Relaxed surfaces of Se3Y3Bi8Sc6CaK3Ni6 (P3m1)

Miller indices refer to the conventional cell with roughly a = 4.4 Å, c = 48.0 Å. A slab's termination, or an adsorbate's site, needn't be the most stable one. Unless it was free, the lattice is the bulk crystal's, which may come from another functional.

A (0001) slab (8 Bi, 1 Ca, 3 K, 6 Ni, 6 Sc, 3 Se and 3 Y atoms), relaxed in r2SCAN with the first 25 atoms held:
30
Lattice="4.3757 0 0 -2.1878 3.7895 0 0 0 59.4357" pbc="T T F"
Bi 2.188 1.263 13.363
Ni 0 2.526 14.258
Sc 0 0 15.173
Bi 0 2.526 16.959
Ni 0 0 17.853
Sc 2.188 1.263 18.761
Bi 0 0 20.551
Ni 2.188 1.263 21.448
Sc 0 2.526 22.354
Bi 2.188 1.263 24.144
Ni 0 2.526 25.041
Sc 0 0 25.948
Bi 0 2.526 27.737
Ni 0 0 28.637
Sc 2.188 1.263 29.542
Bi 0 0 31.335
Ni 2.188 1.263 32.189
Sc 0 2.526 33.211
Bi 2.188 1.263 34.865
Y 0 0 36.788
Bi 0 2.526 38.571
Ca 2.188 1.263 40.416
Se 0 0 42.259
Y 0 2.526 43.832
Se 2.188 1.263 45.323
K 2.188 1.263 7.815
Se 0 0 9.928
Y 0 2.526 11.399
K 0 0 47.464
K 0 2.526 51.492

A (11-20) slab (40 Bi, 5 Ca, 15 K, 30 Ni, 30 Sc, 15 Se and 15 Y atoms), relaxed in r2SCAN with the first 30 atoms held:
150
Lattice="7.5789 0 0 0 48.0644 0 0 0 24.3114" pbc="T T F"
Se 0 0.045 12.156
Y 2.526 1.498 12.156
Bi 5.053 3.469 12.156
Ni 2.526 4.364 12.156
Sc 0 5.28 12.156
Bi 2.526 7.065 12.156
Ni 0 7.96 12.156
Sc 5.053 8.867 12.156
Bi 0 10.658 12.156
Ni 5.053 11.554 12.156
Sc 2.526 12.46 12.156
Bi 5.053 14.251 12.156
Ni 2.526 15.148 12.156
Sc 0 16.055 12.156
Bi 2.526 17.843 12.156
Ni 0 18.743 12.156
Sc 5.053 19.649 12.156
Bi 0 21.441 12.156
Ni 5.053 22.295 12.156
Sc 2.526 23.318 12.156
Bi 5.053 24.972 12.156
Y 0 26.894 12.156
Bi 2.526 28.677 12.156
Ca 5.053 30.522 12.156
Se 0 32.366 12.156
Y 2.526 33.939 12.156
Se 5.053 35.429 12.156
K 0 37.577 12.156
K 2.526 41.762 12.156
K 5.053 45.951 12.156
K 2.521 41.703 7.328
K 5.39 46.483 7.316
Bi 5.096 24.909 7.449
Bi 2.489 28.633 7.385
Bi 2.619 7.183 7.532
Bi 0.094 10.738 7.541
Bi 5.147 14.317 7.542
Bi 2.622 17.896 7.541
K 7.173 37.146 7.458
Bi 5.159 3.589 7.562
Bi 0.116 21.474 7.569
Se 0.356 0.218 7.808
Sc 0.11 5.396 7.899
Sc 5.16 8.96 7.906
Sc 2.632 12.539 7.907
Sc 0.104 16.121 7.907
Sc 5.156 19.701 7.896
Sc 2.671 23.251 7.934
Y 0.033 26.839 7.876
Ca 4.998 30.509 7.943
Se 4.68 35.195 7.9
Ni 2.602 4.511 7.978
Ni 0.065 8.038 7.964
Ni 5.119 11.614 7.964
Ni 2.593 15.192 7.964
Ni 0.073 18.77 7.967
Ni 5.137 22.3 7.974
Se 7.568 32.39 8.008
Y 2.668 1.716 8.116
Y 2.38 33.797 8.433
K 6.31 41.772 9.723
Y 6.398 1.519 9.845
Y 3.74 26.867 9.773
Ca 1.263 30.38 9.849
Sc 3.802 5.298 9.927
Sc 1.253 8.867 9.917
Ni 1.285 11.577 9.949
Sc 6.3 12.452 9.915
Ni 6.336 15.164 9.949
Sc 3.771 16.04 9.914
Ni 3.812 18.748 9.947
Sc 1.249 19.63 9.92
Sc 6.307 23.302 9.928
Bi 1.259 24.96 9.934
Bi 6.284 28.608 9.921
K 3.699 37.555 9.896
K 1.36 46.032 9.864
Se 3.918 0.038 9.98
Bi 1.252 3.54 10.022
Ni 6.34 4.397 9.95
Bi 6.298 7.066 9.99
Ni 3.818 7.994 9.952
Bi 3.764 10.648 9.989
Bi 1.235 14.233 9.99
Bi 6.288 17.821 9.99
Bi 3.782 21.399 10.011
Ni 1.298 22.293 9.963
Y 6.232 33.908 9.994
Se 3.802 32.187 10.135
Se 1.091 35.551 10.063
Se 3.802 32.187 14.176
Se 1.091 35.551 14.248
Se 3.918 0.038 14.332
Bi 1.252 3.54 14.289
Bi 6.298 7.066 14.322
Bi 3.764 10.648 14.322
Bi 1.235 14.233 14.322
Bi 6.288 17.821 14.322
Bi 3.782 21.399 14.3
Ni 1.298 22.293 14.349
Y 6.232 33.908 14.317
Ni 6.34 4.397 14.361
Sc 3.802 5.298 14.385
Ni 3.818 7.994 14.359
Sc 1.253 8.867 14.394
Ni 1.285 11.577 14.362
Sc 6.3 12.452 14.396
Ni 6.336 15.164 14.363
Sc 3.771 16.04 14.397
Ni 3.812 18.748 14.364
Sc 1.249 19.63 14.391
Sc 6.307 23.302 14.384
Bi 1.259 24.96 14.377
Bi 6.284 28.608 14.391
K 3.699 37.555 14.416
K 1.36 46.032 14.448
Y 6.398 1.519 14.466
Y 3.74 26.867 14.539
Ca 1.263 30.38 14.462
K 6.31 41.772 14.589
Y 2.38 33.797 15.878
Y 2.668 1.716 16.196
Ni 2.602 4.511 16.334
Ni 0.065 8.038 16.348
Ni 5.119 11.614 16.348
Ni 2.593 15.192 16.347
Ni 0.073 18.77 16.344
Ni 5.137 22.3 16.337
Se 7.568 32.39 16.303
Sc 0.11 5.396 16.412
Sc 5.16 8.96 16.405
Sc 2.632 12.539 16.404
Sc 0.104 16.121 16.405
Sc 5.156 19.701 16.415
Sc 2.671 23.251 16.377
Y 0.033 26.839 16.436
Ca 4.998 30.509 16.369
Se 4.68 35.195 16.411
Se 0.356 0.218 16.503
Bi 5.159 3.589 16.75
Bi 0.116 21.474 16.742
Bi 2.619 7.183 16.78
Bi 0.094 10.738 16.77
Bi 5.147 14.317 16.77
Bi 2.622 17.896 16.77
Bi 5.096 24.909 16.862
Bi 2.489 28.633 16.927
K 7.173 37.146 16.854
K 2.521 41.703 16.983
K 5.39 46.483 16.995

A (11-22) slab (40 Bi, 5 Ca, 15 K, 30 Ni, 30 Sc, 15 Se and 15 Y atoms), relaxed in r2SCAN with the first 62 atoms held:
150
Lattice="7.5789 0 0 0 48.2632 0 0 0 27.8738" pbc="T T F"
Bi 2.526 16.976 11.768
Ni 0 17.872 11.85
K 6.316 40.995 11.758
Sc 5.053 18.774 11.932
Bi 0 20.559 12.094
K 1.263 45.166 12.138
Ni 5.053 21.41 12.172
Sc 2.526 22.428 12.264
Se 3.789 47.316 12.333
Bi 5.053 24.076 12.414
Y 6.316 0.5 12.465
Bi 1.263 2.463 12.644
Y 0 25.99 12.589
Ni 6.316 3.355 12.725
Sc 3.789 4.266 12.808
Bi 2.526 27.765 12.75
Ca 5.053 29.603 12.918
Bi 6.316 6.044 12.97
Ni 3.789 6.935 13.051
Sc 1.263 7.839 13.133
Se 0 31.439 13.085
Y 2.526 33.006 13.227
Bi 3.789 9.622 13.296
Ni 1.263 10.515 13.377
Se 5.053 34.49 13.363
Sc 6.316 11.417 13.459
Bi 1.263 13.2 13.621
K 0 36.629 13.557
Ni 6.316 14.093 13.703
Sc 3.789 14.997 13.785
Bi 6.316 16.778 13.947
K 2.526 40.797 13.937
Ni 3.789 17.674 14.029
Sc 1.263 18.576 14.111
Bi 3.789 20.361 14.273
K 5.053 44.968 14.316
Ni 1.263 21.212 14.351
Sc 6.316 22.23 14.443
Se 0 47.118 14.512
Y 2.526 0.302 14.644
Bi 1.263 23.877 14.593
Bi 5.053 2.265 14.823
Y 3.789 25.791 14.768
Ni 2.526 3.156 14.904
Bi 6.316 27.567 14.929
Sc 0 4.068 14.987
Bi 2.526 5.846 15.149
Ca 1.263 29.405 15.097
Ni 0 6.737 15.23
Sc 5.053 7.641 15.312
Se 3.789 31.241 15.264
Y 6.316 32.807 15.406
Bi 0 9.424 15.474
Se 1.263 34.292 15.541
Ni 5.053 10.317 15.556
Sc 2.526 11.219 15.638
K 3.789 36.43 15.736
Bi 5.053 13.002 15.8
Ni 2.526 13.895 15.881
Sc 0 14.798 15.964
Bi 2.526 16.58 16.126
K 6.316 40.598 16.116
K 1.538 46.419 7.251
Se 4.169 47.889 8.006
Bi 1.373 3.004 8.068
Bi 6.411 6.589 8.372
Y 6.46 1.106 8.47
Ni 6.393 3.891 8.576
Sc 3.906 4.776 8.577
Bi 3.887 10.125 8.708
Ni 3.856 7.397 8.884
Sc 1.375 8.322 8.911
Bi 1.367 13.693 9.032
Ni 1.335 10.961 9.209
Sc 6.43 11.889 9.238
K 2.403 41.563 9.207
Bi 6.423 17.267 9.365
Ni 6.393 14.529 9.534
Sc 3.911 15.463 9.557
Bi 3.917 20.836 9.716
Ni 3.887 18.111 9.866
Sc 1.383 19.037 9.878
K 5.138 45.464 9.854
Bi 1.314 24.294 9.965
Y 2.613 0.738 10.167
Ni 1.368 21.639 10.187
Sc 6.464 22.606 10.245
Se 0.13 47.512 10.159
Bi 6.301 27.977 10.297
Bi 5.039 2.735 10.528
Ni 2.546 3.585 10.526
Sc 0.011 4.489 10.591
Y 3.846 26.167 10.564
Bi 2.508 6.242 10.812
Ni 0.029 7.172 10.86
Sc 5.044 8.045 10.905
Ca 1.232 29.787 10.903
Bi 7.556 9.812 11.137
Se 3.799 31.651 11.1
K 3.429 36.599 11.097
Ni 5.077 10.742 11.183
Sc 2.515 11.62 11.227
Se 0.981 34.535 11.25
Y 6.234 33.061 11.431
Bi 5.031 13.386 11.462
Ni 2.555 14.323 11.506
Sc 7.574 15.197 11.553
Ni 0.037 17.489 16.225
Sc 5.054 18.364 16.34
Bi -0.001 20.133 16.407
Ni 5.091 21.017 16.533
Y 6.405 0.3 16.572
Se 4.067 47.065 16.588
Sc 2.523 22.013 16.662
Bi 5.048 23.673 16.81
Ni 6.391 3.107 16.902
K 1.575 45.175 16.901
Sc 3.898 3.973 17.049
Bi 1.356 2.135 17.199
Ni 3.872 6.636 17.223
Y 7.534 25.548 17.162
Bi 2.492 27.305 17.151
Se 0.002 30.884 17.236
Sc 1.378 7.538 17.372
Ca 5.055 29.043 17.396
Ni 1.354 10.203 17.549
Bi 6.411 5.729 17.566
Y 2.428 32.576 17.552
Se 4.899 34.195 17.618
Sc 6.435 11.111 17.696
Bi 3.894 9.282 17.881
Ni 6.411 13.772 17.875
Sc 3.907 14.68 18.024
K 7.494 36.193 18
Bi 1.372 12.851 18.206
Ni 3.886 17.331 18.217
Sc 1.378 18.255 18.363
Bi 6.432 16.412 18.542
Ni 1.359 20.846 18.519
Sc 6.469 21.793 18.639
K 2.658 40.007 18.695
Bi 3.918 19.988 18.85
Y 3.82 25.36 19.027
Y 6.159 32.29 19.113
Bi 1.312 23.398 19.282
Ca 1.2 29.022 19.291
Se 3.752 30.886 19.402
Bi 6.281 27.102 19.694
Se 0.869 33.651 19.772
K 3.429 35.406 20.396

A (10-11) slab (24 Bi, 3 Ca, 9 K, 18 Ni, 18 Sc, 9 Se and 9 Y atoms), relaxed in r2SCAN with the first 52 atoms held:
90
Lattice="4.3757 0 0 2.1878 48.2136 0 0 0 30.5324" pbc="T T F"
Bi 2.188 13.71 12.104
Se 2.188 47.663 12.247
Y 4.376 33.437 12.393
Sc 2.188 19.091 12.529
Sc 4.376 4.668 12.658
Ni 2.188 21.73 12.737
Ni 4.376 7.339 12.869
Bi 2.188 24.398 12.947
K 4.376 41.236 13.007
Bi 4.376 10.029 13.081
Ca 2.188 29.932 13.383
Sc 4.376 15.409 13.505
Y 2.188 0.799 13.621
Ni 4.376 18.089 13.717
Ni 2.188 3.656 13.846
Se 2.188 34.823 13.769
Bi 4.376 20.779 13.929
Bi 2.188 6.348 14.058
Y 4.376 26.215 14.357
Sc 2.188 11.727 14.482
K 2.188 45.312 14.596
Ni 2.188 14.406 14.693
Se 4.376 31.67 14.787
Bi 2.188 17.093 14.905
Bi 4.376 2.665 15.035
K 4.376 36.865 15.197
Sc 2.188 22.55 15.335
Sc 4.376 8.046 15.459
Ni 4.376 10.724 15.67
Bi 2.188 27.893 15.757
Bi 4.376 13.412 15.882
Se 4.376 47.365 16.025
Y 2.188 33.139 16.17
Sc 4.376 18.794 16.306
Sc 2.188 4.37 16.436
Ni 4.376 21.432 16.514
Ni 2.188 7.042 16.647
Bi 4.376 24.1 16.725
K 2.188 40.938 16.785
Bi 2.188 9.731 16.859
Ca 4.376 29.634 17.161
Sc 2.188 15.111 17.283
Y 4.376 0.501 17.398
Ni 2.188 17.792 17.494
Se 4.376 34.526 17.547
Ni 4.376 3.358 17.624
Bi 2.188 20.481 17.706
Bi 4.376 6.05 17.836
Y 2.188 25.917 18.135
Sc 4.376 11.429 18.26
K 4.376 45.014 18.374
Ni 4.376 14.108 18.471
Sc 2.188 22.93 8.01
Sc 4.376 19.319 8.785
Bi 4.376 24.67 8.907
Ni 4.376 21.907 8.976
Sc 2.188 15.678 9.763
Ni 2.188 18.314 9.903
Bi 2.188 20.97 10.194
Y 2.188 26.345 10.6
Sc 4.376 12.032 10.759
K 4.376 45.959 10.78
Ni 4.376 14.679 10.884
Bi 4.376 17.354 11.113
Se 2.188 32.159 11.29
Sc 4.376 22.847 11.517
Sc 2.188 8.358 11.748
Bi 4.376 28.139 11.774
Ni 2.188 11.018 11.869
Se 2.188 31.322 18.39
Bi 4.376 16.775 18.612
Bi 2.188 2.436 18.792
K 2.188 36.456 19.129
Sc 2.188 7.753 19.276
Ni 2.188 10.434 19.451
Bi 2.188 13.097 19.598
Y 4.376 32.793 19.737
Se 2.188 47.055 19.745
Bi 4.376 27.382 19.797
Sc 4.376 4.062 20.285
Ni 4.376 6.75 20.453
Bi 4.376 9.423 20.594
Ca 2.188 29.328 20.552
Y 2.188 0.28 21.009
K 4.376 40.14 21.014
Se 2.188 33.796 21.26
Ni 2.188 3.063 21.396
Bi 2.188 5.74 21.585
Bi 4.376 2.02 22.544
K 4.376 35.56 22.852

A (11-21) slab (40 Bi, 5 Ca, 15 K, 30 Ni, 30 Sc, 15 Se and 15 Y atoms), relaxed in r2SCAN with the first 54 atoms held:
150
Lattice="7.5789 0 0 3.7895 48.1142 0 0 0 26.4041" pbc="T T F"
Ni 5.053 11.343 11.205
Sc 2.526 12.249 11.246
Bi 5.053 14.037 11.327
Ni 2.526 14.933 11.368
Sc 7.579 15.839 11.409
Bi 2.526 17.626 11.491
Ni 7.579 18.525 11.532
Sc 5.053 19.429 11.573
Bi 7.579 21.22 11.654
Ni 5.053 22.073 11.693
Sc 2.526 23.094 11.74
Bi 5.053 24.747 11.815
Y 7.579 26.667 11.902
Bi 2.526 28.448 11.983
Ca 5.053 30.292 12.067
Se 7.579 32.133 12.151
Y 10.105 33.705 12.223
Se 5.053 35.194 12.29
K 7.579 37.339 12.388
K 10.105 41.52 12.578
K 5.053 45.704 12.769
Y 6.316 1.198 12.933
Se 7.579 47.861 12.867
Bi 1.263 3.167 13.023
Ni 6.316 4.061 13.063
Sc 3.789 4.976 13.105
Bi 6.316 6.759 13.186
Ni 3.789 7.653 13.227
Sc 1.263 8.56 13.268
Bi 3.789 10.348 13.35
Ni 1.263 11.244 13.39
Sc 6.316 12.149 13.432
Bi 1.263 13.938 13.513
Ni 6.316 14.833 13.554
Sc 3.789 15.739 13.595
Bi 6.316 17.526 13.676
Ni 3.789 18.425 13.717
Sc 8.842 19.33 13.758
Bi 3.789 21.12 13.84
Ni 8.842 21.974 13.879
Sc 6.316 22.995 13.925
Bi 8.842 24.647 14.001
Y 3.789 26.568 14.088
Bi 6.316 28.349 14.169
Ca 8.842 30.192 14.253
Se 3.789 32.034 14.337
Y 6.316 33.605 14.408
Se 8.842 35.094 14.476
K 3.789 37.239 14.574
K 6.316 41.42 14.764
K 8.842 45.605 14.954
Y 2.526 1.099 15.119
Se 3.789 47.761 15.053
Bi 5.053 3.068 15.208
K 7.359 37.206 7.681
K 10.139 41.746 7.694
K 5.387 46.486 7.915
Se 7.859 32.44 8.012
Se 4.864 35.276 8.062
Bi 1.369 3.501 8.436
Se 4.147 0.123 8.521
Y 10.157 33.807 8.49
Bi 6.409 7.091 8.571
Bi 3.882 10.647 8.757
Y 6.458 1.605 8.905
Ni 6.389 4.403 8.897
Sc 3.9 5.288 8.86
Bi 1.368 14.217 8.927
Ni 3.853 7.925 9.044
Sc 1.371 8.855 9.033
Bi 6.423 17.799 9.085
Ni 1.337 11.502 9.23
Sc 6.435 12.421 9.197
Bi 3.904 21.379 9.267
Ni 6.408 15.087 9.378
Sc 3.906 16.009 9.355
Bi 8.838 24.828 9.35
Ni 3.885 18.666 9.539
Sc 8.952 19.591 9.508
Bi 6.18 28.419 9.573
Ni 8.937 22.197 9.7
Sc 6.427 23.158 9.711
Y 3.751 26.687 9.879
Ca 8.58 30.349 9.908
Y 6.303 33.752 9.968
K 6.339 41.684 10.07
Se 3.779 32.118 10.202
Se 8.778 35.414 10.244
K 3.789 37.488 10.164
K 8.939 45.891 10.461
Y 2.609 1.325 10.613
Se 3.918 47.954 10.687
Bi 5.04 3.335 10.896
Ni 2.548 4.192 10.86
Sc 7.588 5.094 10.881
Bi 2.506 6.858 11.023
Ni 7.606 7.788 11.029
Sc 5.04 8.656 11.033
Bi 7.551 10.439 11.19
Ni 2.559 3.977 15.262
Sc 7.578 4.876 15.344
Bi 2.504 6.648 15.349
Ni 7.604 7.579 15.431
Sc 5.038 8.45 15.506
Bi 7.552 10.234 15.513
Ni 5.074 11.164 15.596
Sc 2.509 12.035 15.672
Bi 5.023 13.818 15.675
Ni 2.545 14.749 15.759
Sc 7.559 15.621 15.835
Bi 2.497 17.404 15.838
Ni 7.599 18.332 15.923
Sc 5.036 19.208 15.993
Bi 7.565 20.983 15.978
Ni 5.078 21.876 16.068
Sc 2.513 22.873 16.157
Bi 5.041 24.544 16.226
Y 10.151 33.466 16.256
Bi 2.502 28.254 16.433
Se 7.654 31.947 16.392
Y 7.523 26.441 16.49
Ca 5.132 30.009 16.492
Se 4.894 34.897 16.541
Y 6.398 1.181 17.045
K 7.307 36.946 17.001
Se 7.856 47.789 17.131
Ni 6.386 3.994 17.267
K 10.123 41.221 17.306
Sc 3.889 4.874 17.357
Ni 3.851 7.529 17.416
Sc 1.368 8.447 17.515
Bi 1.359 3.031 17.596
Ni 1.329 11.106 17.581
K 5.326 46.011 17.588
Sc 6.421 12.029 17.677
Ni 6.382 14.685 17.742
Bi 6.404 6.65 17.81
Sc 3.894 15.611 17.84
Ni 3.86 18.26 17.902
Bi 3.882 10.21 17.961
Sc 8.943 19.187 18.011
Bi 1.357 13.789 18.125
Ni 8.918 21.788 18.056
Sc 6.437 22.73 18.135
Bi 6.409 17.367 18.289
Y 3.732 26.3 18.349
Bi 3.895 20.943 18.425
Ca 8.461 29.986 18.359
Bi 8.843 24.374 18.705
Bi 6.128 28.109 18.918

A (11-21) slab (40 Bi, 5 Ca, 15 K, 30 Ni, 30 Sc, 15 Se and 15 Y atoms), relaxed in r2SCAN with the first 54 atoms held:
150
Lattice="7.5789 0 0 3.7895 48.1142 0 0 0 26.2976" pbc="T T F"
Sc 5.053 19.429 11.146
Bi 7.579 21.22 11.227
Ni 5.053 22.073 11.266
Sc 2.526 23.094 11.312
Bi 5.053 24.747 11.388
Y 7.579 26.667 11.475
Bi 2.526 28.448 11.556
Ca 5.053 30.292 11.64
Se 7.579 32.133 11.724
Y 10.105 33.705 11.795
Se 5.053 35.194 11.863
K 7.579 37.339 11.961
K 10.105 41.52 12.151
K 5.053 45.704 12.342
Se 7.579 47.861 12.44
Y 6.316 1.198 12.506
Bi 1.263 3.167 12.596
Ni 6.316 4.061 12.636
Sc 3.789 4.976 12.678
Bi 6.316 6.759 12.759
Ni 3.789 7.653 12.8
Sc 1.263 8.56 12.841
Bi 3.789 10.348 12.922
Ni 1.263 11.244 12.963
Sc 6.316 12.149 13.004
Bi 1.263 13.938 13.086
Ni 6.316 14.833 13.127
Sc 3.789 15.739 13.168
Bi 6.316 17.526 13.249
Ni 3.789 18.425 13.29
Sc 8.842 19.33 13.331
Bi 3.789 21.12 13.413
Ni 8.842 21.974 13.452
Sc 6.316 22.995 13.498
Bi 8.842 24.647 13.573
Y 3.789 26.568 13.661
Bi 6.316 28.349 13.742
Ca 8.842 30.192 13.826
Se 3.789 32.034 13.909
Y 6.316 33.605 13.981
Se 8.842 35.094 14.049
K 3.789 37.239 14.146
K 6.316 41.42 14.337
K 8.842 45.605 14.527
Se 3.789 47.761 14.625
Y 2.526 1.099 14.691
Bi 5.053 3.068 14.781
Ni 2.526 3.962 14.822
Sc 7.579 4.876 14.863
Bi 2.526 6.66 14.945
Ni 7.579 7.554 14.985
Sc 5.053 8.46 15.027
Bi 7.579 10.249 15.108
Ni 5.053 11.144 15.149
K 10.088 42.221 7.353
K 5.419 46.449 7.495
Bi 1.37 3.504 8.008
Se 4.148 0.132 8.092
Bi 6.408 7.092 8.143
Bi 3.884 10.642 8.318
Sc 3.901 5.289 8.433
Y 6.463 1.604 8.477
Ni 6.39 4.404 8.469
Bi 1.362 14.222 8.482
Ni 3.854 7.925 8.617
Sc 1.371 8.849 8.602
Bi 6.418 17.808 8.655
Ni 1.331 11.5 8.78
Sc 6.426 12.428 8.766
Bi 3.918 21.385 8.841
Ni 6.387 15.081 8.945
Sc 3.903 16.018 8.932
Bi 8.893 24.856 8.93
Ni 3.879 18.666 9.127
Sc 8.967 19.598 9.081
Bi 6.3 28.549 9.096
Ni 8.948 22.214 9.274
Sc 6.465 23.18 9.287
Y 3.846 26.752 9.444
K 3.434 37.189 9.484
Ca 8.811 30.384 9.618
Se 3.799 32.257 9.73
K 6.26 41.644 9.695
Se 8.559 35.148 9.753
Y 6.235 33.679 9.998
K 8.925 45.91 10.047
Y 2.608 1.329 10.183
Se 3.919 47.953 10.261
Ni 2.548 4.194 10.433
Bi 5.04 3.334 10.467
Sc 7.588 5.096 10.452
Bi 2.507 6.859 10.597
Ni 7.606 7.79 10.601
Sc 5.042 8.663 10.605
Bi 7.554 10.44 10.759
Ni 5.076 11.371 10.761
Sc 2.512 12.247 10.767
Bi 5.026 14.023 10.921
Ni 2.549 14.958 10.924
Sc 7.565 15.837 10.93
Bi 2.504 17.614 11.085
Ni 7.61 18.555 11.09
Sc 2.514 12.04 15.246
Bi 5.025 13.814 15.246
Ni 2.548 14.749 15.333
Sc 7.561 15.621 15.406
Bi 2.5 17.404 15.412
Ni 7.601 18.33 15.496
Sc 5.04 19.21 15.565
Bi 7.571 20.982 15.552
Ni 5.087 21.874 15.641
Sc 2.519 22.874 15.726
Bi 5.046 24.54 15.797
Se 7.582 31.77 15.898
Bi 2.491 28.187 15.973
Y 7.533 26.429 16.064
Ca 5.055 29.935 16.14
Y 10.01 33.473 16.136
Se 4.903 35.097 16.129
K 7.509 37.112 16.413
Y 6.402 1.189 16.617
Se 7.864 47.787 16.708
Ni 6.392 4.001 16.822
Sc 3.898 4.873 16.929
Ni 3.871 7.538 16.983
K 10.229 41.091 16.952
Sc 1.373 8.442 17.092
Bi 1.356 3.04 17.165
Ni 1.341 11.111 17.168
K 5.309 46.067 17.167
Sc 6.418 12.03 17.251
Ni 6.383 14.681 17.314
Bi 6.409 6.65 17.366
Sc 3.896 15.61 17.413
Bi 3.892 10.205 17.528
Ni 3.866 18.26 17.475
Sc 8.951 19.188 17.586
Ni 8.932 21.789 17.629
Bi 1.358 13.791 17.701
Sc 6.465 22.742 17.709
Y 6.162 33.263 17.708
Bi 6.413 17.365 17.861
Y 3.818 26.326 17.935
Bi 3.91 20.945 17.997
Ca 8.778 29.998 18.032
Se 3.756 31.868 18.059
Bi 8.888 24.375 18.277
Se 8.453 34.652 18.303
Bi 6.28 28.097 18.521
K 3.422 36.46 18.835

A (11-23) slab (40 Bi, 5 Ca, 15 K, 30 Ni, 30 Sc, 15 Se and 15 Y atoms), relaxed in r2SCAN with the first 57 atoms held:
150
Lattice="7.5789 0 0 3.7895 48.5105 0 0 0 26.2759" pbc="T T F"
Sc 1.263 8.49 11.143
Bi 5.053 24.742 11.154
K 6.316 41.674 11.258
Bi 3.789 10.264 11.385
Y 7.579 26.647 11.414
Ni 1.263 11.152 11.507
Sc 6.316 12.05 11.629
Bi 2.526 28.413 11.656
K 8.842 45.824 11.825
Bi 1.263 13.824 11.871
Ca 5.053 30.242 11.905
Ni 6.316 14.712 11.993
Sc 3.789 15.611 12.115
Se 3.789 47.963 12.117
Se 7.579 32.068 12.155
Y 2.526 0.892 12.314
Bi 6.316 17.383 12.357
Y 10.105 33.627 12.367
Ni 3.789 18.275 12.479
Bi 5.053 2.846 12.58
Sc 8.842 19.172 12.602
Se 5.053 35.104 12.569
Ni 2.526 3.732 12.701
Sc 7.579 4.639 12.825
Bi 3.789 20.948 12.844
K 7.579 37.231 12.86
Ni 8.842 21.794 12.96
Bi 2.526 6.408 13.067
Sc 6.316 22.807 13.098
Ni 7.579 7.294 13.188
Sc 5.053 8.194 13.311
Bi 8.842 24.446 13.322
K 10.105 41.378 13.426
Bi 7.579 9.968 13.553
Y 3.789 26.351 13.582
Ni 5.053 10.856 13.674
Sc 2.526 11.754 13.797
Bi 6.316 28.117 13.823
Bi 5.053 13.528 14.039
K 5.053 45.528 13.993
Ca 8.842 29.946 14.073
Ni 2.526 14.416 14.16
Sc 7.579 15.315 14.283
Se 3.789 31.772 14.322
Se 7.579 47.667 14.285
Y 6.316 0.596 14.481
Bi 2.526 17.087 14.525
Y 6.316 33.331 14.535
Ni 7.579 17.979 14.647
Bi 1.263 2.55 14.748
Se 8.842 34.808 14.737
Sc 5.053 18.876 14.769
Ni 6.316 3.436 14.869
Sc 3.789 4.343 14.993
Bi 7.579 20.652 15.012
K 3.789 36.935 15.027
Ni 5.053 21.498 15.128
Se 0.365 0.326 7.791
Bi 6.47 18.095 7.861
Bi 5.166 3.618 8.06
Se 7.857 32.74 8.058
Sc 4.132 16.318 8.155
K 7.351 37.515 8.151
Y 2.711 1.611 8.325
Bi 3.898 21.632 8.316
Ni 3.878 18.904 8.357
Sc 8.958 19.841 8.414
Se 4.865 35.553 8.358
Bi 2.609 7.146 8.517
Ni 2.609 4.439 8.598
Sc 7.686 5.313 8.644
Bi 8.83 25.046 8.7
Y 10.154 34.059 8.656
K 10.044 41.797 8.698
Ni 8.915 22.386 8.834
Sc 6.437 23.331 8.934
Bi 7.648 10.629 9.005
Ni 7.65 7.92 9.073
Sc 5.15 8.815 9.106
Bi 6.176 28.603 9.254
Y 3.749 26.845 9.4
K 5.099 46.321 9.401
Ni 5.121 11.411 9.517
Sc 2.5 12.399 9.533
Bi 5.114 14.043 9.603
Ni 2.573 15.022 9.846
Ca 8.579 30.49 9.76
Y 6.4 1.195 9.932
Sc 7.549 15.904 9.868
Se 7.681 48.261 10.035
Y 6.302 33.87 10.122
Bi 2.481 17.655 10.209
Se 3.777 32.227 10.214
Ni 7.606 18.571 10.322
Sc 5.045 19.467 10.405
Bi 1.25 3.177 10.472
Ni 6.343 4.057 10.533
Sc 3.796 4.943 10.621
Se 8.775 35.5 10.55
K 3.783 37.559 10.646
Bi 7.569 21.204 10.729
Ni 5.084 22.096 10.803
Bi 6.296 6.691 10.934
Sc 2.519 23.096 10.893
Ni 3.817 7.627 11.018
Bi 6.294 6.096 15.208
Sc 2.514 22.495 15.319
Ni 3.816 7.02 15.368
Sc 1.253 7.885 15.526
Bi 5.042 24.149 15.529
Bi 3.775 9.658 15.684
Ni 1.292 10.592 15.842
K 6.321 41.196 15.945
Sc 6.336 11.45 16.011
Y 7.526 26.011 15.962
Bi 2.502 27.825 16.07
Bi 1.218 13.306 16.228
Ni 6.286 14.134 16.33
Ca 5.134 29.561 16.286
Y 2.644 0.508 16.413
Sc 3.928 15.042 16.449
Se 7.656 31.504 16.362
Y 10.154 33.026 16.363
K 9.037 45.496 16.366
Se 4.075 47.47 16.447
Ni 3.893 17.779 16.641
Sc 8.953 18.647 16.822
Se 4.895 34.431 16.775
Ni 2.607 3.289 16.866
Bi 6.432 16.83 16.884
Sc 7.682 4.155 17.043
Bi 5.153 2.311 17.121
Ni 8.929 21.257 17.135
Ni 7.638 6.785 17.342
Sc 6.424 22.188 17.287
Bi 3.903 20.376 17.397
K 7.317 36.423 17.413
Sc 5.148 7.694 17.521
Bi 2.616 5.878 17.649
Ni 5.127 10.341 17.829
Y 3.734 25.707 17.803
Sc 2.579 11.227 17.979
Bi 8.837 23.77 17.999
Bi 7.664 9.393 18.121
Ca 8.462 29.373 18.146
Ni 2.72 13.643 18.291
K 10.035 40.927 18.271
Bi 5.162 12.934 18.529
Bi 6.129 27.457 18.533
K 4.933 45.213 18.568
